Relaxed structures from a DFT study of AlBr2Cl adsorbed on Al/Sc-terminated Al3Sc(111)

They can include metastable forms and reference structures, such as a clean host or a free molecule. Learned potentials proposed many of the starting structures, and made any amorphous part.

A slab (Al49Br2ClSc16), relaxed in rev-vdW-DF2 with the first 32 atoms held:
68
Lattice="11.5808 0 0 -5.7904 10.0292 0 0 0 25" pbc="T T F"
Sc 0 0 6
Al 2.895 0 6
Sc 5.79 0 6
Al 8.686 0 6
Al -1.448 2.507 6
Al 1.448 2.507 6
Al 4.343 2.507 6
Al 7.238 2.507 6
Sc -2.895 5.015 6
Al 0 5.015 6
Sc 2.895 5.015 6
Al 5.79 5.015 6
Al -4.343 7.522 6
Al -1.448 7.522 6
Al 1.448 7.522 6
Al 4.343 7.522 6
Al 1.448 0.836 8.364
Al 4.343 0.836 8.364
Al 7.238 0.836 8.364
Al 10.133 0.836 8.364
Sc 0 3.343 8.364
Al 2.895 3.343 8.364
Sc 5.79 3.343 8.364
Al 8.686 3.343 8.364
Al -1.448 5.85 8.364
Al 1.448 5.85 8.364
Al 4.343 5.85 8.364
Al 7.238 5.85 8.364
Sc -2.895 8.358 8.364
Al 0 8.358 8.364
Sc 2.895 8.358 8.364
Al 5.79 8.358 8.364
Sc 2.893 1.659 10.687
Al 5.813 1.665 10.749
Sc 8.683 1.677 10.693
Sc -0.002 6.689 10.706
Sc 5.788 6.693 10.708
Al -0.027 1.673 10.75
Al -1.412 4.167 10.771
Al 1.447 4.203 10.769
Al 4.338 4.208 10.763
Al 7.194 4.166 10.778
Al -2.896 6.741 10.777
Al 2.893 6.705 10.847
Al -4.36 9.179 10.761
Al -1.436 9.178 10.763
Al 1.465 9.185 10.829
Al 4.317 9.184 10.833
Al 1.347 2.605 12.982
Al 4.445 2.613 12.974
Al -2.899 9.927 13.007
Sc -2.894 5.037 13.051
Sc 0.038 0.056 13.231
Sc 5.75 0.058 13.241
Al -1.467 2.569 13.202
Al 7.267 2.559 13.211
Al -0.046 5.024 13.239
Al 5.826 5.028 13.246
Al 8.679 0.015 13.266
Sc 2.898 4.977 13.328
Al -4.33 7.538 13.26
Al -1.453 7.527 13.267
Al 1.45 7.569 13.274
Al 4.34 7.559 13.283
Al 2.918 2.499 15.188
Br 1.058 1.084 15.93
Br 4.775 1.087 15.938
Cl 2.903 4.511 16.1

A slab (Al49Br2ClSc16), relaxed in rev-vdW-DF2 with the first 32 atoms held:
68
Lattice="11.5808 0 0 -5.7904 10.0292 0 0 0 25" pbc="T T F"
Sc 0 0 6
Al 2.895 0 6
Sc 5.79 0 6
Al 8.686 0 6
Al -1.448 2.507 6
Al 1.448 2.507 6
Al 4.343 2.507 6
Al 7.238 2.507 6
Sc -2.895 5.015 6
Al 0 5.015 6
Sc 2.895 5.015 6
Al 5.79 5.015 6
Al -4.343 7.522 6
Al -1.448 7.522 6
Al 1.448 7.522 6
Al 4.343 7.522 6
Al 1.448 0.836 8.364
Al 4.343 0.836 8.364
Al 7.238 0.836 8.364
Al 10.133 0.836 8.364
Sc 0 3.343 8.364
Al 2.895 3.343 8.364
Sc 5.79 3.343 8.364
Al 8.686 3.343 8.364
Al -1.448 5.85 8.364
Al 1.448 5.85 8.364
Al 4.343 5.85 8.364
Al 7.238 5.85 8.364
Sc -2.895 8.358 8.364
Al 0 8.358 8.364
Sc 2.895 8.358 8.364
Al 5.79 8.358 8.364
Al 0.016 1.655 10.736
Sc 2.892 1.662 10.719
Al 5.776 1.685 10.745
Sc 8.681 1.689 10.729
Sc 0.003 6.696 10.702
Sc 5.785 6.683 10.708
Al 1.452 9.18 10.743
Al -1.435 4.195 10.761
Al 1.416 4.16 10.767
Al 4.378 4.153 10.769
Al 7.215 4.18 10.779
Al -2.899 6.701 10.815
Al 2.897 6.728 10.773
Al -4.344 9.177 10.803
Al -1.493 9.167 10.773
Al 4.328 9.189 10.816
Al -1.317 2.511 13.018
Al 7.123 2.456 13.107
Sc 2.911 5.013 13.052
Sc -0.011 10.003 13.066
Al 1.457 2.567 13.195
Sc 8.703 4.936 13.2
Al 0.047 5.007 13.18
Al 5.78 4.976 13.233
Al -4.31 7.496 13.239
Al 1.478 7.529 13.24
Al 4.328 7.489 13.237
Al -2.865 9.96 13.204
Al 2.857 9.994 13.154
Sc -0.002 0.01 13.269
Al 4.343 2.504 13.278
Al -1.454 7.498 13.27
Al 9.508 0.893 15.448
Br 9.092 3.42 15.631
Br 0.21 0.374 16.041
Cl 8.271 0.175 17.029

A slab (Al49Br2ClSc16), relaxed in rev-vdW-DF2 with the first 32 atoms held:
68
Lattice="11.5808 0 0 -5.7904 10.0292 0 0 0 25" pbc="T T F"
Sc 0 0 6
Al 2.895 0 6
Sc 5.79 0 6
Al 8.686 0 6
Al -1.448 2.507 6
Al 1.448 2.507 6
Al 4.343 2.507 6
Al 7.238 2.507 6
Sc -2.895 5.015 6
Al 0 5.015 6
Sc 2.895 5.015 6
Al 5.79 5.015 6
Al -4.343 7.522 6
Al -1.448 7.522 6
Al 1.448 7.522 6
Al 4.343 7.522 6
Al 1.448 0.836 8.364
Al 4.343 0.836 8.364
Al 7.238 0.836 8.364
Al 10.133 0.836 8.364
Sc 0 3.343 8.364
Al 2.895 3.343 8.364
Sc 5.79 3.343 8.364
Al 8.686 3.343 8.364
Al -1.448 5.85 8.364
Al 1.448 5.85 8.364
Al 4.343 5.85 8.364
Al 7.238 5.85 8.364
Sc -2.895 8.358 8.364
Al 0 8.358 8.364
Sc 2.895 8.358 8.364
Al 5.79 8.358 8.364
Sc 2.903 1.681 10.719
Sc 8.691 1.674 10.708
Al 1.445 4.165 10.741
Sc -0.015 6.677 10.724
Al 2.904 6.702 10.743
Sc 5.778 6.689 10.7
Al -1.444 9.222 10.743
Al 0.003 1.723 10.777
Al 5.804 1.688 10.812
Al -1.443 4.166 10.773
Al 4.384 4.162 10.771
Al 7.227 4.174 10.813
Al -2.919 6.7 10.764
Al -4.315 9.184 10.766
Al 1.453 9.191 10.812
Al 4.303 9.179 10.778
Al -1.514 7.632 13.014
Sc -0.006 0.016 13.056
Al 0.095 4.939 13.095
Sc 2.924 5.021 13.072
Al 1.496 7.515 13.138
Al -1.415 2.533 13.238
Al 4.382 2.575 13.216
Sc -2.835 5.07 13.195
Al 4.338 7.546 13.243
Al -4.365 7.574 13.184
Al -2.95 10.005 13.189
Al 2.92 10.026 13.23
Al 1.463 2.512 13.287
Al 7.255 2.548 13.253
Al 5.813 5.02 13.255
Sc -0.006 10.022 13.28
Al 0.301 7.789 15.438
Br -1.667 6.17 15.638
Cl -0.349 9.879 15.916
Br 1.686 7.053 17.111

A slab (Al49Br2ClSc16), relaxed in rev-vdW-DF2 with the first 32 atoms held:
68
Lattice="11.5808 0 0 -5.7904 10.0292 0 0 0 25" pbc="T T F"
Sc 0 0 6
Al 2.895 0 6
Sc 5.79 0 6
Al 8.686 0 6
Al -1.448 2.507 6
Al 1.448 2.507 6
Al 4.343 2.507 6
Al 7.238 2.507 6
Sc -2.895 5.015 6
Al 0 5.015 6
Sc 2.895 5.015 6
Al 5.79 5.015 6
Al -4.343 7.522 6
Al -1.448 7.522 6
Al 1.448 7.522 6
Al 4.343 7.522 6
Al 1.448 0.836 8.364
Al 4.343 0.836 8.364
Al 7.238 0.836 8.364
Al 10.133 0.836 8.364
Sc 0 3.343 8.364
Al 2.895 3.343 8.364
Sc 5.79 3.343 8.364
Al 8.686 3.343 8.364
Al -1.448 5.85 8.364
Al 1.448 5.85 8.364
Al 4.343 5.85 8.364
Al 7.238 5.85 8.364
Sc -2.895 8.358 8.364
Al 0 8.358 8.364
Sc 2.895 8.358 8.364
Al 5.79 8.358 8.364
Sc 2.907 1.663 10.672
Sc 8.662 1.661 10.683
Sc -0.006 6.711 10.675
Sc 5.786 6.69 10.716
Al -0.012 1.676 10.751
Al 5.785 1.723 10.778
Al -1.457 4.174 10.751
Al 1.446 4.181 10.752
Al 4.353 4.186 10.827
Al 7.209 4.179 10.829
Al -2.91 6.708 10.818
Al 2.903 6.701 10.829
Al -4.34 9.179 10.809
Al -1.488 9.175 10.77
Al 1.482 9.173 10.77
Al 4.327 9.174 10.821
Al -0.005 5.053 12.948
Al 1.487 2.484 12.957
Al 10.116 2.504 13.004
Sc 5.795 0.006 13.06
Al 4.388 2.5 13.217
Al 7.204 2.503 13.233
Al -1.455 7.579 13.206
Al 1.459 7.576 13.216
Al -2.86 9.993 13.192
Al 2.872 9.999 13.222
Sc 0.009 0.059 13.296
Sc -2.84 4.994 13.312
Al 5.781 4.997 13.277
Al -4.327 7.543 13.268
Al 4.332 7.53 13.287
Sc 2.823 4.974 13.366
Al 0.248 3.479 15.106
Br 0.185 1.225 16.046
Cl 2.049 4.54 15.976
Br -1.742 4.571 16.029
